Relaxed structures from a DFT study of W at the coincidence interface of Ir(111) with O-terminated α-quartz SiO2(0001)

They can include metastable forms and reference structures, such as a clean host or a free molecule. Learned potentials proposed many of the starting structures, and made any amorphous part.

A periodic cell (Ir77O48Si20W), relaxed in r2SCAN with the first 25 atoms held:
146
Lattice="9.5154 2.3545 0 -6.7967 7.0634 0 0.8996 0.0481 23.8872" pbc="T T T"
Ir -0.681 1.996 0.01
Ir 1.991 2.03 0.013
Ir 4.711 2.02 0.024
Ir 7.373 2.006 0.012
Ir -2.09 4.313 0.049
Ir -0.788 6.667 0.036
Ir 4.712 6.738 0.035
Ir 0.621 4.396 0.058
Si 3.661 5.939 20.969
Si 1.976 1.242 21.064
Si 6.921 3.018 21.11
Si -1.114 5.531 21.125
O 3.867 4.544 21.793
O -5.101 6.904 21.824
O 6.925 4.425 21.892
O 2.847 6.952 21.947
O -1.066 4.178 21.991
O 1.692 2.418 22.22
O -1.355 6.789 22.16
O 6.952 1.861 22.285
Ir 4.201 4.455 23.779
Ir -5.232 6.776 23.821
Ir 6.935 4.45 23.862
Ir -2.529 6.747 23.866
Ir 2.864 6.812 23.873
Ir 3.331 1.253 2.137
Ir 4.683 3.611 2.116
Ir 7.42 3.605 2.12
Ir -4.821 5.968 2.136
Ir 0.623 5.97 2.128
Ir 1.987 8.314 2.119
Ir 0.621 1.232 2.191
Ir -0.74 3.587 2.201
Ir 2 3.606 2.185
Ir -2.112 5.928 2.206
Ir 6.037 5.938 2.172
Ir 3.323 5.955 2.151
Ir -0.745 8.304 2.224
Ir -2.113 2.803 4.366
Ir 0.617 2.801 4.395
Ir 3.329 2.797 4.373
Ir 6.043 2.8 4.387
Ir 8.769 2.804 4.368
Ir 4.681 5.148 4.382
Ir -3.471 5.17 4.384
Ir -0.751 5.158 4.379
Ir 1.968 5.158 4.389
Ir -4.833 7.506 4.371
Ir -2.108 7.514 4.404
Ir 0.611 7.516 4.382
Ir 3.329 7.499 4.404
Ir -0.759 2.019 6.62
Ir 1.965 2.019 6.62
Ir 4.683 2.026 6.618
Ir 7.4 2.016 6.607
Ir -2.119 4.363 6.61
Ir 0.609 4.377 6.598
Ir 3.329 4.37 6.61
Ir 6.035 4.376 6.588
Ir -6.194 6.727 6.593
Ir -3.466 6.723 6.626
Ir -0.752 6.734 6.599
Ir 1.961 6.719 6.612
Ir 4.682 6.729 6.597
Ir 0.587 1.234 8.777
Ir -0.795 3.58 8.802
Ir 4.669 3.57 8.809
Ir 7.394 3.593 8.821
Ir -4.85 5.941 8.78
Ir -2.135 5.933 8.845
Ir 0.59 5.939 8.829
Ir 3.284 5.917 8.83
Ir 6.059 5.932 8.82
Ir 1.937 8.27 8.833
Ir 3.306 1.219 8.892
Ir 1.938 3.574 8.881
Ir -0.769 8.261 8.86
Ir 8.736 2.796 10.943
Ir 4.704 5.127 10.922
Ir 3.349 7.472 10.937
Ir 1.88 0.488 10.977
Ir 0.509 2.814 10.96
Ir 3.353 2.811 11.024
Ir 6.068 2.894 10.956
Ir -0.832 5.135 10.955
Ir 1.939 5.147 11.003
Ir -3.48 5.152 10.982
Ir 0.601 7.517 11.046
Ir -2.123 7.515 11.056
W -2.113 2.831 11.55
O 0.409 0.227 12.659
O 5.038 7.5 12.758
O -0.517 2.664 12.851
O 1.925 5.125 12.946
O 3.402 2.842 12.979
O 0.705 7.489 13.018
O -2.123 7.595 13.024
O 6.55 5.388 13.227
Si -0.081 1.343 13.759
Si 1.024 6.13 13.842
Si 4.377 1.893 13.86
Si 5.658 6.577 13.947
O 5.705 2.738 14.268
O -0.326 5.36 14.319
O 1.16 1.799 14.638
O 8.254 3.112 14.664
O 4.47 5.892 14.764
O -2.894 5.103 14.879
O 1.896 6.484 15.159
O 3.673 1.478 15.263
Si 6.829 2.913 15.412
Si -1.404 5.19 15.503
Si 2.166 1.29 15.786
Si 3.258 5.93 15.824
O -4.94 6.817 16.155
O -1.17 3.809 16.316
O 6.831 1.619 16.369
O 6.589 4.211 16.358
O 3.045 4.437 16.388
O -1.312 6.415 16.535
O 3.615 6.916 17.039
O 1.894 2.182 17.098
Si -2.073 2.879 17.289
Si -0.58 7.58 17.373
Si 4.024 8.404 17.469
Si 2.436 3.603 17.633
O 2.762 9.2 18.063
O 6.4 6.08 18.181
O 0.668 6.988 18.216
O 5.083 1.127 18.349
O -1.072 2.122 18.283
O 1.207 4.414 18.3
O -4.36 5.978 18.616
O 3.606 3.307 18.697
Si 9.19 3.316 19.09
Si 1.233 5.798 19.145
Si -3.527 4.79 19.329
Si 4.431 2.136 19.428
O 2.769 5.959 19.614
O 0.979 1.546 19.835
O -2.21 5.47 19.956
O 8.216 2.719 20.218
O 5.625 2.858 20.207
O 3.481 1.359 20.485
O 0.334 5.737 20.469
O 5.13 6.464 20.51

A periodic cell (Ir77O48Si20W), relaxed in r2SCAN with the first 25 atoms held:
146
Lattice="9.5154 2.3545 0 -6.7967 7.0634 0 0.8996 0.0481 23.8872" pbc="T T T"
Ir -0.681 1.996 0.01
Ir 1.991 2.03 0.013
Ir 4.711 2.02 0.024
Ir 7.373 2.006 0.012
Ir -2.09 4.313 0.049
Ir -0.788 6.667 0.036
Ir 4.712 6.738 0.035
Ir 0.621 4.396 0.058
Si 3.661 5.939 20.969
Si 1.976 1.242 21.064
Si 6.921 3.018 21.11
Si -1.114 5.531 21.125
O 3.867 4.544 21.793
O -5.101 6.904 21.824
O 6.925 4.425 21.892
O 2.847 6.952 21.947
O -1.066 4.178 21.991
O 1.692 2.418 22.22
O -1.355 6.789 22.16
O 6.952 1.861 22.285
Ir 4.201 4.455 23.779
Ir -5.232 6.776 23.821
Ir 6.935 4.45 23.862
Ir -2.529 6.747 23.866
Ir 2.864 6.812 23.873
Ir 3.332 1.268 2.142
Ir 4.684 3.614 2.123
Ir 7.417 3.614 2.119
Ir -4.819 5.975 2.146
Ir 0.621 5.976 2.128
Ir 1.98 8.326 2.12
Ir 0.621 1.238 2.193
Ir -0.741 3.594 2.204
Ir 1.998 3.613 2.183
Ir -2.111 5.94 2.212
Ir 6.034 5.948 2.177
Ir 3.324 5.965 2.162
Ir -0.752 8.309 2.238
Ir 1.955 0.458 4.378
Ir -2.119 2.818 4.371
Ir 0.611 2.819 4.406
Ir 3.324 2.823 4.386
Ir 6.046 2.812 4.404
Ir 8.762 2.821 4.371
Ir -3.478 5.182 4.399
Ir -0.755 5.167 4.389
Ir 1.968 5.176 4.385
Ir 4.675 5.167 4.389
Ir -2.117 7.527 4.424
Ir 0.61 7.523 4.379
Ir 3.319 7.519 4.411
Ir -0.765 2.046 6.633
Ir 1.954 2.039 6.619
Ir 4.664 2.043 6.631
Ir 7.382 2.05 6.612
Ir -2.122 4.394 6.628
Ir 0.603 4.4 6.618
Ir 3.315 4.386 6.619
Ir 6.023 4.403 6.594
Ir -6.208 6.747 6.61
Ir 1.951 6.74 6.627
Ir -3.473 6.754 6.624
Ir -0.756 6.758 6.62
Ir 4.671 6.752 6.637
Ir 0.588 1.274 8.799
Ir 4.644 3.618 8.832
Ir 7.397 3.614 8.831
Ir -4.897 5.976 8.812
Ir 0.589 5.973 8.84
Ir 6.029 5.981 8.791
Ir 1.942 8.29 8.822
Ir 3.306 1.282 8.866
Ir -0.776 3.608 8.874
Ir 1.933 3.626 8.924
Ir -2.14 5.987 8.868
Ir 3.32 5.994 8.889
Ir -0.782 8.306 8.862
Ir 1.924 0.522 10.926
Ir 8.746 2.782 10.913
Ir -3.552 5.254 10.943
Ir 6.054 2.826 10.951
Ir -2.175 2.903 11.033
Ir -0.773 5.181 10.989
Ir 1.964 5.241 10.999
Ir 4.732 5.212 10.977
Ir 0.557 7.553 11.043
Ir 0.513 2.811 11.082
Ir 3.333 2.877 11.064
Ir -2.151 7.569 11.074
W 3.328 7.507 11.476
O 2.785 9.18 12.696
O 6.063 5.275 12.787
O 2.475 5.994 12.837
O 4.915 7.614 12.807
O 0.026 2.456 13.01
O 3.449 2.978 13.035
O -2.172 7.682 13.042
O 0.527 7.621 13.061
Si 0.059 1.04 13.781
Si 5.703 6.532 13.791
Si 4.452 2.01 13.873
Si 1.21 6.41 13.861
O 5.825 2.805 14.246
O 0.11 5.283 14.299
O -2.522 4.921 14.408
O 1.457 0.91 14.535
O 8.358 3.166 14.796
O 4.652 6.074 14.907
O 2.067 6.788 15.178
O 3.837 1.636 15.329
Si -1.18 5.16 15.306
Si 6.891 2.986 15.452
Si 2.371 1.202 15.814
Si 3.373 6.134 15.892
O -1.211 6.484 16.239
O -1.109 3.893 16.31
O 6.832 1.721 16.445
O 6.627 4.313 16.355
O 3.065 4.648 16.416
O -4.384 6.883 16.625
O 1.774 2.375 16.75
O 3.686 7.098 17.124
Si -2.069 3.013 17.281
Si -0.561 7.546 17.288
Si 2.445 3.631 17.516
Si 4.116 8.538 17.663
O 9.605 2.367 17.96
O 6.37 6.269 18.096
O 0.685 6.89 18.099
O 1.251 4.35 18.334
O -1.689 8.032 18.349
O -1.14 2.282 18.372
O 3.631 3.139 18.494
O -4.553 5.993 19.011
Si 9.167 3.44 19.088
Si 1.242 5.766 19.119
Si 4.456 2.058 19.368
Si -3.555 4.789 19.405
O 2.776 5.958 19.607
O 0.971 1.608 19.851
O -2.221 5.462 19.98
O 5.635 2.814 20.164
O 8.216 2.751 20.191
O 0.318 5.754 20.429
O 3.475 1.364 20.458
O 5.184 6.322 20.547

A periodic cell (Ir77O48Si20W), relaxed in r2SCAN with the first 25 atoms held:
146
Lattice="9.5154 2.3545 0 -6.7967 7.0634 0 0.8996 0.0481 23.8872" pbc="T T T"
Ir -0.681 1.996 0.01
Ir 1.991 2.03 0.013
Ir 4.711 2.02 0.024
Ir 7.373 2.006 0.012
Ir -2.09 4.313 0.049
Ir -0.788 6.667 0.036
Ir 4.712 6.738 0.035
Ir 0.621 4.396 0.058
Si 3.661 5.939 20.969
Si 1.976 1.242 21.064
Si 6.921 3.018 21.11
Si -1.114 5.531 21.125
O 3.867 4.544 21.793
O -5.101 6.904 21.824
O 6.925 4.425 21.892
O 2.847 6.952 21.947
O -1.066 4.178 21.991
O 1.692 2.418 22.22
O -1.355 6.789 22.16
O 6.952 1.861 22.285
Ir 4.201 4.455 23.779
Ir -5.232 6.776 23.821
Ir 6.935 4.45 23.862
Ir -2.529 6.747 23.866
Ir 2.864 6.812 23.873
Ir 3.337 1.253 2.138
Ir 4.689 3.608 2.119
Ir 7.423 3.61 2.119
Ir -4.815 5.968 2.137
Ir 0.626 5.97 2.127
Ir 1.993 8.318 2.119
Ir 0.624 1.23 2.197
Ir -0.731 3.586 2.205
Ir 2.005 3.607 2.181
Ir -2.106 5.93 2.211
Ir 6.042 5.937 2.175
Ir 3.328 5.957 2.153
Ir -0.737 8.304 2.23
Ir -2.104 2.809 4.371
Ir 0.632 2.804 4.401
Ir 3.34 2.801 4.378
Ir 6.052 2.803 4.39
Ir 8.777 2.806 4.375
Ir -3.46 5.171 4.392
Ir -0.739 5.157 4.381
Ir 1.983 5.16 4.388
Ir 4.69 5.152 4.387
Ir -4.822 7.504 4.373
Ir -2.095 7.516 4.416
Ir 0.624 7.512 4.384
Ir 3.342 7.501 4.403
Ir -0.743 2.015 6.619
Ir 1.973 2.025 6.602
Ir 4.696 2.019 6.626
Ir 7.427 2.03 6.597
Ir -2.095 4.347 6.608
Ir 0.622 4.379 6.612
Ir 3.346 4.371 6.619
Ir 6.048 4.37 6.594
Ir -6.172 6.724 6.607
Ir -3.452 6.726 6.627
Ir -0.729 6.741 6.607
Ir 1.976 6.721 6.622
Ir 4.701 6.724 6.62
Ir 0.615 1.246 8.782
Ir -0.767 3.574 8.819
Ir 4.684 3.562 8.833
Ir 7.423 3.575 8.806
Ir -2.1 5.948 8.831
Ir 0.619 5.937 8.843
Ir 6.094 5.934 8.838
Ir -4.817 5.951 8.775
Ir 1.975 8.263 8.846
Ir 3.356 1.213 8.904
Ir 1.962 3.577 8.886
Ir 3.344 5.902 8.878
Ir -0.768 8.259 8.87
Ir 6.09 2.79 10.94
Ir 8.747 2.763 10.942
Ir 1.906 0.508 10.977
Ir 0.561 2.837 10.985
Ir 3.362 2.811 11.033
Ir 4.754 5.12 10.985
Ir -0.783 5.205 10.96
Ir 1.99 5.17 11.019
Ir -3.486 5.301 10.994
Ir 3.404 7.498 10.962
Ir 0.596 7.494 11.062
W -2.093 7.507 11.172
Ir -2.102 2.892 11.267
O 0.344 0.26 12.674
O 4.848 7.605 12.728
O -0.582 2.717 12.811
O 5.961 5.24 12.808
O 3.323 2.867 13.003
O 1.975 5.175 12.962
O 0.724 7.519 13.047
O -2.106 7.715 13.016
Si -0.182 1.399 13.729
Si 1.031 6.146 13.846
Si 5.494 6.518 13.769
Si 4.295 1.987 13.921
O 5.614 2.797 14.342
O -0.322 5.344 14.26
O 8.156 3.159 14.639
O -2.85 4.899 14.594
O 1.049 1.818 14.658
O 4.4 5.915 14.761
O 1.841 6.478 15.208
O 3.575 1.451 15.255
Si 6.782 2.902 15.449
Si -1.449 5.123 15.387
Si 2.063 1.276 15.778
Si 3.213 5.921 15.845
O -5 6.79 16.134
O -1.219 3.782 16.267
O -0.016 8.62 16.332
O 6.56 4.163 16.442
O 3.013 4.418 16.394
O -1.426 6.376 16.415
O 1.849 2.155 17.106
O 3.589 6.895 17.067
Si 7.431 5.231 17.299
Si -0.646 7.492 17.306
Si 3.991 8.391 17.472
Si 2.427 3.563 17.639
O 0.606 6.874 18.13
O 2.735 9.202 18.063
O 6.402 6.104 18.175
O -1.058 2.153 18.294
O 1.212 4.351 18.348
O -1.738 8.115 18.327
O -4.377 5.985 18.607
O 3.629 3.258 18.662
Si 9.191 3.329 19.092
Si 1.221 5.767 19.135
Si -3.535 4.805 19.326
Si 4.444 2.088 19.41
O 2.754 5.96 19.614
O 0.99 1.544 19.827
O -2.219 5.479 19.961
O 8.226 2.737 20.228
O 5.645 2.813 20.18
O 3.484 1.347 20.484
O 0.327 5.752 20.462
O 5.124 6.466 20.5

A periodic cell (Ir77O48Si20W), relaxed in r2SCAN with the first 25 atoms held:
146
Lattice="9.5154 2.3545 0 -6.7967 7.0634 0 0.8996 0.0481 23.8872" pbc="T T T"
Ir -0.681 1.996 0.01
Ir 1.991 2.03 0.013
Ir 4.711 2.02 0.024
Ir 7.373 2.006 0.012
Ir -2.09 4.313 0.049
Ir -0.788 6.667 0.036
Ir 4.712 6.738 0.035
Ir 0.621 4.396 0.058
Si 3.661 5.939 20.969
Si 1.976 1.242 21.064
Si 6.921 3.018 21.11
Si -1.114 5.531 21.125
O 3.867 4.544 21.793
O -5.101 6.904 21.824
O 6.925 4.425 21.892
O 2.847 6.952 21.947
O -1.066 4.178 21.991
O 1.692 2.418 22.22
O -1.355 6.789 22.16
O 6.952 1.861 22.285
Ir 4.201 4.455 23.779
Ir -5.232 6.776 23.821
Ir 6.935 4.45 23.862
Ir -2.529 6.747 23.866
Ir 2.864 6.812 23.873
Ir 3.336 1.255 2.139
Ir 4.688 3.613 2.121
Ir 7.423 3.61 2.119
Ir -4.816 5.968 2.136
Ir 0.625 5.97 2.127
Ir 1.989 8.319 2.12
Ir 0.627 1.232 2.194
Ir -0.739 3.586 2.207
Ir 2.004 3.607 2.185
Ir -2.104 5.93 2.214
Ir 6.041 5.947 2.177
Ir 3.326 5.958 2.155
Ir -0.738 8.307 2.229
Ir -2.107 2.805 4.372
Ir 0.628 2.804 4.401
Ir 3.339 2.803 4.382
Ir 6.055 2.804 4.393
Ir 8.778 2.809 4.372
Ir -3.459 5.176 4.397
Ir -0.739 5.156 4.387
Ir 1.984 5.164 4.386
Ir 4.688 5.155 4.389
Ir -4.826 7.51 4.375
Ir -2.094 7.52 4.412
Ir 0.623 7.516 4.384
Ir 3.338 7.507 4.403
Ir -0.738 2.025 6.63
Ir 1.984 2.026 6.625
Ir 4.694 2.03 6.622
Ir 7.411 2.034 6.626
Ir -2.099 4.371 6.633
Ir 0.608 4.393 6.589
Ir 3.343 4.377 6.62
Ir 6.062 4.39 6.581
Ir -6.177 6.73 6.608
Ir -3.451 6.714 6.606
Ir 1.974 6.723 6.623
Ir 4.696 6.724 6.62
Ir -0.734 6.751 6.613
Ir 0.618 1.253 8.789
Ir -0.768 3.586 8.831
Ir 4.662 3.557 8.846
Ir 7.421 3.59 8.826
Ir 0.614 5.935 8.841
Ir 6.083 5.941 8.838
Ir -4.822 5.956 8.775
Ir 1.972 8.258 8.849
Ir 3.322 1.255 8.896
Ir 1.977 3.58 8.882
Ir 3.337 5.9 8.877
Ir -2.109 5.96 8.855
Ir -0.755 8.277 8.867
Ir 8.787 2.764 10.94
Ir 1.9 0.529 10.984
Ir 0.568 2.849 11.004
Ir 6.079 2.773 10.955
Ir 4.734 5.113 10.988
Ir -0.774 5.169 10.966
Ir 2.019 5.15 11.029
Ir -3.494 5.266 10.975
Ir 3.374 7.485 10.967
W 3.297 2.821 11.142
Ir 0.608 7.528 11.061
Ir -2.105 7.551 11.068
Ir -2.153 2.877 11.184
O 0.362 0.237 12.68
O 4.87 7.607 12.72
O -0.566 2.697 12.801
O 5.954 5.229 12.8
O 3.425 2.787 12.986
O 1.994 5.164 12.983
O 0.705 7.501 13.036
O -2.127 7.554 13.063
Si -0.152 1.395 13.725
Si 1.027 6.134 13.843
Si 5.495 6.508 13.764
Si 4.385 1.821 13.924
O -0.313 5.31 14.25
O 5.662 2.724 14.309
O 1.105 1.81 14.624
O -2.85 4.867 14.607
O 8.197 3.158 14.655
O 4.382 5.915 14.742
O 1.829 6.487 15.206
O 3.612 1.444 15.283
Si 6.807 2.894 15.437
Si -1.444 5.118 15.38
Si 2.089 1.267 15.774
Si 3.203 5.922 15.835
O -4.998 6.785 16.128
O -1.207 3.793 16.284
O 6.803 1.572 16.356
O 6.558 4.176 16.399
O 2.995 4.42 16.386
O -1.409 6.389 16.387
O 1.848 2.148 17.096
O 3.595 6.886 17.058
Si 7.431 5.221 17.286
Si -0.633 7.489 17.303
Si 4.001 8.381 17.466
Si 2.429 3.555 17.632
O 0.613 6.854 18.122
O 2.747 9.18 18.076
O 6.405 6.075 18.185
O -1.06 2.12 18.266
O -1.725 8.099 18.334
O 1.218 4.332 18.362
O 3.642 3.246 18.641
O -4.359 5.972 18.591
Si 9.193 3.316 19.088
Si 1.224 5.755 19.136
Si -3.529 4.791 19.323
Si 4.449 2.08 19.404
O 2.756 5.953 19.614
O 0.986 1.541 19.828
O -2.215 5.469 19.959
O 8.225 2.735 20.228
O 5.644 2.811 20.181
O 3.482 1.348 20.479
O 0.328 5.752 20.463
O 5.123 6.468 20.501

A periodic cell (Ir77O48Si20W), relaxed in r2SCAN with the first 25 atoms held:
146
Lattice="9.5154 2.3545 0 -6.7967 7.0634 0 0.8996 0.0481 23.8872" pbc="T T T"
Ir -0.681 1.996 0.01
Ir 1.991 2.03 0.013
Ir 4.711 2.02 0.024
Ir 7.373 2.006 0.012
Ir -2.09 4.313 0.049
Ir -0.788 6.667 0.036
Ir 4.712 6.738 0.035
Ir 0.621 4.396 0.058
Si 3.661 5.939 20.969
Si 1.976 1.242 21.064
Si 6.921 3.018 21.11
Si -1.114 5.531 21.125
O 3.867 4.544 21.793
O -5.101 6.904 21.824
O 6.925 4.425 21.892
O 2.847 6.952 21.947
O -1.066 4.178 21.991
O 1.692 2.418 22.22
O -1.355 6.789 22.16
O 6.952 1.861 22.285
Ir 4.201 4.455 23.779
Ir -5.232 6.776 23.821
Ir 6.935 4.45 23.862
Ir -2.529 6.747 23.866
Ir 2.864 6.812 23.873
Ir 3.335 1.252 2.139
Ir 4.689 3.611 2.118
Ir 7.423 3.607 2.119
Ir -4.815 5.97 2.137
Ir 0.629 5.97 2.127
Ir 1.992 8.319 2.12
Ir 0.628 1.238 2.194
Ir -0.733 3.589 2.201
Ir 2.01 3.607 2.187
Ir -2.104 5.931 2.21
Ir 6.042 5.94 2.176
Ir 3.329 5.96 2.151
Ir -0.737 8.304 2.23
Ir -2.102 2.806 4.366
Ir 0.63 2.808 4.399
Ir 3.344 2.803 4.38
Ir 6.06 2.806 4.39
Ir 8.779 2.809 4.369
Ir -3.456 5.171 4.389
Ir -0.74 5.158 4.382
Ir 1.987 5.164 4.389
Ir 4.695 5.155 4.388
Ir -4.823 7.507 4.376
Ir -2.09 7.516 4.413
Ir 0.627 7.516 4.388
Ir 3.344 7.502 4.404
Ir -0.744 2.019 6.622
Ir 1.988 2.029 6.62
Ir 4.687 2.039 6.596
Ir 7.416 2.03 6.625
Ir -2.089 4.369 6.632
Ir 0.626 4.368 6.592
Ir 3.346 4.385 6.618
Ir 6.052 4.381 6.603
Ir -6.161 6.741 6.578
Ir -3.442 6.731 6.626
Ir -0.723 6.744 6.61
Ir 1.98 6.727 6.619
Ir 4.704 6.734 6.619
Ir 0.617 1.249 8.78
Ir -0.749 3.585 8.815
Ir 4.678 3.566 8.831
Ir 7.431 3.582 8.829
Ir 6.093 5.943 8.841
Ir -4.824 5.965 8.769
Ir -2.098 5.96 8.841
Ir 1.973 8.255 8.844
Ir 3.327 1.235 8.882
Ir 1.969 3.591 8.886
Ir 3.34 5.913 8.876
Ir 0.629 5.971 8.86
Ir -0.725 8.271 8.866
Ir 1.885 0.504 10.965
Ir 8.75 2.73 10.962
Ir 3.347 2.79 11.021
Ir 6.11 2.791 10.952
Ir 0.566 2.872 10.988
Ir 4.761 5.141 10.985
Ir -0.793 5.199 10.954
Ir 1.998 5.169 11.027
Ir -3.468 5.252 10.972
Ir 3.384 7.479 10.966
Ir -2.066 7.521 11.066
W 0.622 7.517 11.156
Ir -2.103 2.835 11.28
O 0.35 0.267 12.689
O 4.86 7.613 12.71
O -0.597 2.713 12.812
O 5.953 5.234 12.813
O 3.332 2.789 12.97
O 1.99 5.111 12.989
O 0.678 7.38 13.013
O -2.137 7.562 13.049
Si -0.191 1.402 13.74
Si 5.488 6.523 13.76
Si 4.308 1.858 13.861
Si 1.04 6.029 13.897
O 5.615 2.72 14.292
O -0.318 5.272 14.302
O 8.139 3.141 14.628
O -2.864 4.888 14.606
O 1.029 1.833 14.674
O 4.385 5.919 14.743
O 3.571 1.441 15.24
O 1.843 6.468 15.22
Si 6.751 2.879 15.422
Si -1.476 5.104 15.412
Si 2.067 1.274 15.77
Si 3.226 5.91 15.852
O -5.018 6.789 16.124
O -1.252 3.765 16.292
O -0.021 8.61 16.328
O 6.522 4.147 16.41
O 3.014 4.41 16.394
O -1.433 6.367 16.42
O 1.86 2.143 17.108
O 3.607 6.881 17.067
Si 7.4 5.188 17.297
Si -0.649 7.485 17.307
Si 4.007 8.381 17.468
Si 2.431 3.553 17.64
O 0.605 6.863 18.125
O 2.751 9.163 18.091
O 6.385 6.046 18.204
O -1.073 2.094 18.263
O 1.214 4.343 18.348
O -1.735 8.11 18.332
O -4.341 5.971 18.58
O 3.634 3.257 18.663
Si 9.193 3.306 19.094
Si 1.222 5.761 19.134
Si -3.528 4.787 19.325
Si 4.446 2.085 19.41
O 2.756 5.954 19.613
O 0.986 1.542 19.826
O -2.209 5.462 19.953
O 8.23 2.728 20.238
O 5.647 2.812 20.178
O 3.484 1.346 20.484
O 0.329 5.752 20.463
O 5.12 6.48 20.509

A periodic cell (Ir77O48Si20W), relaxed in r2SCAN with the first 25 atoms held:
146
Lattice="9.5154 2.3545 0 -6.7967 7.0634 0 0.8996 0.0481 23.8872" pbc="T T T"
Ir -0.681 1.996 0.01
Ir 1.991 2.03 0.013
Ir 4.711 2.02 0.024
Ir 7.373 2.006 0.012
Ir -2.09 4.313 0.049
Ir -0.788 6.667 0.036
Ir 4.712 6.738 0.035
Ir 0.621 4.396 0.058
Si 3.661 5.939 20.969
Si 1.976 1.242 21.064
Si 6.921 3.018 21.11
Si -1.114 5.531 21.125
O 3.867 4.544 21.793
O -5.101 6.904 21.824
O 6.925 4.425 21.892
O 2.847 6.952 21.947
O -1.066 4.178 21.991
O 1.692 2.418 22.22
O -1.355 6.789 22.16
O 6.952 1.861 22.285
Ir 4.201 4.455 23.779
Ir -5.232 6.776 23.821
Ir 6.935 4.45 23.862
Ir -2.529 6.747 23.866
Ir 2.864 6.812 23.873
Ir 3.341 1.253 2.141
Ir 4.69 3.612 2.119
Ir 7.424 3.609 2.12
Ir -4.816 5.973 2.14
Ir 0.627 5.968 2.128
Ir 1.991 8.318 2.12
Ir 0.628 1.233 2.193
Ir -0.732 3.589 2.202
Ir 2.007 3.608 2.186
Ir -2.11 5.929 2.213
Ir 6.043 5.941 2.174
Ir 3.329 5.959 2.155
Ir -0.737 8.304 2.228
Ir -2.101 2.807 4.368
Ir 0.629 2.809 4.402
Ir 3.342 2.805 4.377
Ir 6.058 2.806 4.391
Ir 8.78 2.81 4.37
Ir -3.459 5.17 4.395
Ir -0.738 5.155 4.386
Ir 1.985 5.163 4.394
Ir 4.694 5.152 4.389
Ir -4.823 7.512 4.378
Ir -2.091 7.518 4.414
Ir 0.629 7.515 4.383
Ir 3.339 7.505 4.401
Ir -0.739 2.018 6.626
Ir 1.989 2.006 6.6
Ir 4.702 2.029 6.622
Ir 7.414 2.026 6.628
Ir -2.087 4.366 6.632
Ir 0.627 4.38 6.621
Ir 3.35 4.379 6.62
Ir 6.052 4.383 6.601
Ir -6.179 6.724 6.601
Ir -3.445 6.728 6.627
Ir 1.976 6.721 6.623
Ir 4.716 6.738 6.592
Ir -0.74 6.753 6.588
Ir 0.624 1.247 8.784
Ir -0.755 3.583 8.829
Ir 4.681 3.573 8.836
Ir 7.426 3.581 8.828
Ir 6.091 5.944 8.841
Ir -4.824 5.953 8.768
Ir -2.105 5.954 8.844
Ir 1.985 8.256 8.849
Ir 3.33 1.233 8.882
Ir 1.97 3.597 8.878
Ir 0.658 5.923 8.865
Ir 3.334 5.901 8.88
Ir -0.742 8.262 8.872
Ir 8.771 2.753 10.949
Ir 1.914 0.525 10.974
Ir 3.337 2.829 11.028
Ir 6.084 2.803 10.959
Ir 0.559 2.89 10.994
Ir 4.749 5.106 10.993
Ir -0.768 5.191 10.961
Ir -3.505 5.253 10.962
Ir 3.373 7.492 10.971
W 2.015 5.145 11.124
Ir -2.079 7.511 11.057
Ir 0.653 7.498 11.064
Ir -2.072 2.869 11.238
O 0.35 0.263 12.683
O 4.851 7.613 12.711
O -0.595 2.713 12.818
O 5.949 5.233 12.79
O 3.31 2.803 12.992
O 1.9 5.189 12.968
O -2.12 7.585 13.027
O 0.704 7.523 13.061
Si -0.192 1.395 13.738
Si 5.478 6.51 13.75
Si 4.306 1.869 13.856
Si 0.977 6.186 13.909
O 5.602 2.742 14.292
O -0.333 5.329 14.297
O 8.138 3.147 14.632
O -2.874 4.872 14.602
O 1.031 1.823 14.671
O 4.359 5.906 14.717
O 3.575 1.422 15.231
O 1.836 6.49 15.233
Si 6.748 2.875 15.415
Si -1.485 5.106 15.406
Si 2.071 1.266 15.766
Si 3.216 5.91 15.845
O -5.018 6.782 16.123
O -1.247 3.759 16.271
O -0.037 8.596 16.311
O 6.524 4.137 16.415
O 3 4.409 16.384
O -1.454 6.355 16.436
O 1.869 2.136 17.105
O 3.625 6.869 17.062
Si 7.411 5.183 17.286
Si -0.658 7.48 17.305
Si 4.012 8.372 17.466
Si 2.429 3.551 17.635
O 0.6 6.859 18.12
O 2.754 9.148 18.095
O -1.056 2.089 18.246
O 6.405 6.044 18.201
O 1.213 4.339 18.348
O -1.734 8.114 18.334
O -4.335 5.965 18.576
O 3.635 3.262 18.658
Si 9.196 3.3 19.088
Si 1.22 5.758 19.132
Si -3.523 4.781 19.322
Si 4.444 2.09 19.409
O 2.753 5.955 19.614
O 0.986 1.536 19.826
O -2.21 5.463 19.956
O 8.226 2.732 20.231
O 5.644 2.816 20.182
O 3.483 1.35 20.483
O 0.328 5.751 20.461
O 5.121 6.473 20.502
